Relaxed structures from a DFT study of C on Si's site next to S on O's site in SiO2 (P3221)

They can include metastable forms, forms that only their symmetry keeps from distorting, and reference structures, such as a clean host or a free molecule. Many lattices were held, and may come from another functional. Learned potentials proposed many of the starting structures, and made any amorphous part.

A supercell with the defect (1 C, 47 O, 1 S and 23 Si atoms), relaxed in HSE06:
72
Lattice="0 -8.5203 -5.416 0 8.5203 -5.416 9.8384 0 -5.416" pbc="T T T"
O 7.96 0.759 -13.817
O 8.88 3.189 -13.426
O 6.24 -1.145 -13.265
Si 7.195 -0.016 -12.629
Si 9.748 4.285 -12.64
O 8.703 5.287 -11.939
O 8.96 -3.265 -11.834
O 6.301 1.032 -11.806
O 8.262 -0.72 -11.649
O 5.804 3.602 -11.546
O 3.186 -0.562 -11.388
Si 3.73 -1.976 -10.817
Si 8.747 -2.02 -10.835
Si 6.217 2.258 -10.765
Si 8.65 6.396 -10.774
O 2.702 2.493 -10.402
O 7.645 -5.853 -10.246
O 5.198 -1.744 -10.203
O 7.636 2.488 -10.039
S 0.488 1.132 -9.883
O 7.665 -2.45 -9.722
O 5.114 1.888 -9.656
O 2.773 -2.531 -9.647
O 7.626 5.964 -9.61
Si 8.612 -6.466 -9.108
Si 6.222 -2.225 -9.053
Si 3.614 2.058 -9.113
Si 8.717 1.957 -8.965
Si 6.163 6.278 -9.027
Si 1.332 -2.385 -8.947
O 5.718 -3.598 -8.389
O 3.176 0.667 -8.442
O 5.555 4.908 -8.45
O 8.255 0.551 -8.334
O 0.972 -3.773 -8.204
O 3.606 3.221 -7.984
O 3.888 -5.371 -7.91
O 6.301 -1.115 -7.889
O 1.381 -1.205 -7.848
O 8.875 3.031 -7.772
Si 2.298 -0.014 -7.271
Si 4.617 4.283 -7.3
Si 4.819 -4.257 -7.224
Si 7.286 -0.052 -7.194
Si 0.015 -4.425 -7.076
O 1.651 -7.009 -6.744
O 1.363 1.084 -6.565
O 6.387 1.126 -6.576
O 3.766 5.455 -6.593
O 3.875 -3.167 -6.504
O 3.308 -0.617 -6.169
O 5.576 3.59 -6.205
O 0.822 3.599 -6.087
O 8.166 -0.745 -6.034
O 0.873 -5.096 -5.849
C 1.483 -6.291 -5.574
Si 6.218 2.3 -5.493
Si 3.784 -1.962 -5.433
Si 1.31 2.218 -5.426
O 5.238 -1.685 -4.803
O 2.76 2.442 -4.764
O 0.295 -1.65 -4.698
O 0.261 6.509 -4.673
O 0.288 1.74 -4.282
O 5.257 1.798 -4.308
O 2.766 -2.35 -4.24
Si 1.332 -2.094 -3.551
Si 3.821 2.013 -3.63
O 3.428 0.605 -2.947
O 0.856 -3.454 -2.843
O 1.394 -0.923 -2.435
Si 2.416 0.138 -1.786

A supercell with the defect (1 C, 47 O, 1 S and 23 Si atoms), relaxed in PBEsol:
72
Lattice="0 -8.5203 -5.416 0 8.5203 -5.416 9.8384 0 -5.416" pbc="T T T"
O 7.946 0.711 -13.858
O 8.835 3.153 -13.382
O 6.203 -1.171 -13.232
Si 7.174 -0.019 -12.632
Si 9.717 4.284 -12.637
O 8.666 5.32 -11.968
O 8.95 -3.25 -11.855
O 6.268 1.063 -11.843
O 8.252 -0.688 -11.622
O 5.798 3.649 -11.517
O 3.194 -0.522 -11.364
Si 3.746 -1.957 -10.819
Si 8.762 -2.007 -10.832
Si 6.225 2.278 -10.768
Si 8.655 6.417 -10.773
O 2.739 2.485 -10.431
O 7.677 -5.844 -10.273
O 5.242 -1.73 -10.238
O 7.677 2.496 -10.078
S 0.526 1.123 -9.848
O 7.707 -2.459 -9.683
O 2.815 -2.527 -9.618
O 5.149 1.889 -9.623
O 7.659 5.965 -9.575
Si 8.619 -6.488 -9.111
Si 6.234 -2.238 -9.052
Si 3.624 2.043 -9.109
Si 8.729 1.941 -8.97
Si 6.166 6.266 -9.026
Si 1.344 -2.392 -8.95
O 3.196 0.627 -8.454
O 5.547 4.874 -8.48
O 5.707 -3.633 -8.425
O 8.244 0.517 -8.366
O 0.977 -3.805 -8.23
O 3.575 3.204 -7.96
O 3.863 -5.396 -7.88
O 6.273 -1.143 -7.856
O 1.354 -1.219 -7.824
O 8.853 3.008 -7.751
Si 2.281 -0.009 -7.268
Si 4.6 4.286 -7.301
Si 4.802 -4.253 -7.227
Si 7.268 -0.049 -7.194
Si 0.011 -4.432 -7.077
O 1.624 -6.996 -6.764
O 1.336 1.121 -6.601
O 6.356 1.153 -6.612
O 3.74 5.484 -6.62
O 3.843 -3.138 -6.538
O 5.564 3.627 -6.171
O 3.282 -0.58 -6.123
O 8.16 -0.698 -6.001
O 0.798 3.64 -6.048
O 0.875 -5.081 -5.824
C 1.493 -6.285 -5.575
Si 6.223 2.314 -5.492
Si 3.786 -1.95 -5.428
Si 1.318 2.237 -5.427
O 5.269 -1.676 -4.832
O 2.795 2.467 -4.802
O 0.338 -1.631 -4.726
O 0.297 6.517 -4.71
O 5.289 1.786 -4.279
O 2.802 -2.373 -4.202
O 0.332 1.721 -4.249
Si 3.824 2.004 -3.633
Si 1.34 -2.113 -3.546
O 3.401 0.576 -2.984
O 0.833 -3.497 -2.881
O 1.369 -0.958 -2.395
Si 2.4 0.135 -1.786

A supercell with the defect (1 C, 47 O, 1 S and 23 Si atoms), relaxed in RPBE:
72
Lattice="0 -8.5203 -5.416 0 8.5203 -5.416 9.8384 0 -5.416" pbc="T T T"
O 7.943 0.686 -13.873
O 8.786 3.141 -13.34
O 6.196 -1.19 -13.212
Si 7.164 -0.019 -12.629
Si 9.697 4.282 -12.633
Si 9.834 -4.422 -12.505
O 8.655 5.346 -11.98
O 8.923 -3.23 -11.886
O 6.243 1.079 -11.869
O 8.248 -0.657 -11.594
O 5.799 3.674 -11.504
O 3.193 -0.509 -11.359
Si 3.755 -1.951 -10.825
Si 8.763 -1.998 -10.834
Si 6.23 2.286 -10.775
Si 8.665 6.438 -10.772
O 2.758 2.497 -10.44
O 7.681 -5.837 -10.275
O 5.261 -1.719 -10.254
O 7.7 2.501 -10.109
S 0.533 1.153 -9.82
O 7.724 -2.469 -9.669
O 2.837 -2.539 -9.614
O 5.172 1.881 -9.611
O 7.691 5.964 -9.555
Si 8.606 -6.487 -9.097
Si 6.238 -2.243 -9.055
Si 3.636 2.037 -9.107
Si 1.355 -2.393 -8.958
Si 8.731 1.937 -8.976
Si 6.184 6.25 -9.018
O 3.217 0.61 -8.452
O 5.575 4.843 -8.479
O 5.706 -3.649 -8.443
O 8.236 0.506 -8.382
O 0.968 -3.816 -8.256
O 3.859 -5.411 -7.87
O 3.573 3.195 -7.948
O 1.36 -1.23 -7.812
O 6.257 -1.15 -7.847
O 8.829 3.007 -7.749
Si 2.29 -0.012 -7.258
Si 4.604 4.285 -7.296
Si 4.797 -4.252 -7.231
Si 7.255 -0.043 -7.197
O 1.596 -6.996 -6.77
O 3.828 -3.129 -6.554
O 1.329 1.125 -6.608
O 6.336 1.171 -6.633
O 3.733 5.497 -6.641
O 3.29 -0.565 -6.096
O 5.559 3.65 -6.138
O 8.153 -0.67 -5.988
O 0.789 3.653 -6.035
O 0.879 -5.049 -5.825
C 1.491 -6.268 -5.572
Si 6.219 2.317 -5.488
Si 3.793 -1.954 -5.421
Si 1.321 2.243 -5.426
O 5.288 -1.691 -4.832
O 2.81 2.482 -4.816
O 0.357 -1.634 -4.745
O 0.323 6.541 -4.733
O 5.297 1.76 -4.271
O 2.815 -2.396 -4.188
O 0.35 1.711 -4.235
Si 3.823 1.994 -3.636
Si 1.339 -2.134 -3.547
O 3.379 0.559 -3
O 0.817 -3.533 -2.907
O 1.347 -0.984 -2.378
Si 2.381 0.129 -1.787

A supercell with the defect (1 C, 47 O, 1 S and 23 Si atoms), relaxed in r2SCAN:
72
Lattice="0 -8.5203 -5.416 0 8.5203 -5.416 9.8384 0 -5.416" pbc="T T T"
O 7.943 0.742 -13.832
O 8.855 3.175 -13.405
O 6.22 -1.156 -13.251
Si 7.18 -0.018 -12.628
Si 9.73 4.284 -12.638
O 8.687 5.301 -11.947
O 8.96 -3.258 -11.84
O 6.286 1.044 -11.816
O 8.253 -0.709 -11.639
O 5.797 3.619 -11.529
O 3.195 -0.543 -11.383
Si 3.738 -1.966 -10.821
Si 8.754 -2.014 -10.834
Si 6.223 2.266 -10.762
Si 8.649 6.405 -10.772
O 2.731 2.481 -10.417
O 7.654 -5.849 -10.256
O 5.219 -1.748 -10.221
O 7.658 2.486 -10.055
S 0.496 1.134 -9.871
O 7.684 -2.449 -9.704
O 2.79 -2.521 -9.638
O 5.136 1.89 -9.633
O 7.64 5.968 -9.591
Si 8.607 -6.474 -9.106
Si 6.228 -2.232 -9.052
Si 3.624 2.048 -9.108
Si 1.337 -2.385 -8.952
Si 8.726 1.948 -8.965
Si 6.163 6.271 -9.025
O 5.547 4.894 -8.461
O 5.715 -3.611 -8.398
O 3.185 0.65 -8.443
O 8.252 0.537 -8.344
O 0.97 -3.782 -8.22
O 3.594 3.211 -7.973
O 3.883 -5.384 -7.899
O 6.287 -1.123 -7.881
O 1.373 -1.211 -7.839
O 8.872 3.018 -7.761
Si 2.293 -0.014 -7.267
Si 4.606 4.284 -7.3
Si 4.812 -4.257 -7.223
Si 7.275 -0.05 -7.195
Si 0.015 -4.425 -7.08
O 1.644 -7.003 -6.761
O 1.357 1.098 -6.576
O 6.376 1.141 -6.592
O 3.753 5.469 -6.606
O 3.862 -3.156 -6.517
O 5.566 3.607 -6.19
O 3.296 -0.606 -6.147
O 0.808 3.613 -6.074
O 8.151 -0.73 -6.019
O 0.889 -5.08 -5.847
C 1.494 -6.285 -5.58
Si 6.219 2.308 -5.495
Si 3.785 -1.96 -5.43
Si 1.315 2.227 -5.426
O 5.251 -1.689 -4.815
O 2.775 2.455 -4.78
O 0.314 -1.642 -4.71
O 0.274 6.51 -4.691
O 0.31 1.735 -4.267
O 5.269 1.795 -4.299
O 2.781 -2.361 -4.223
Si 3.823 2.009 -3.634
Si 1.335 -2.104 -3.55
O 3.415 0.593 -2.969
O 0.838 -3.47 -2.86
O 1.389 -0.941 -2.419
Si 2.413 0.135 -1.79
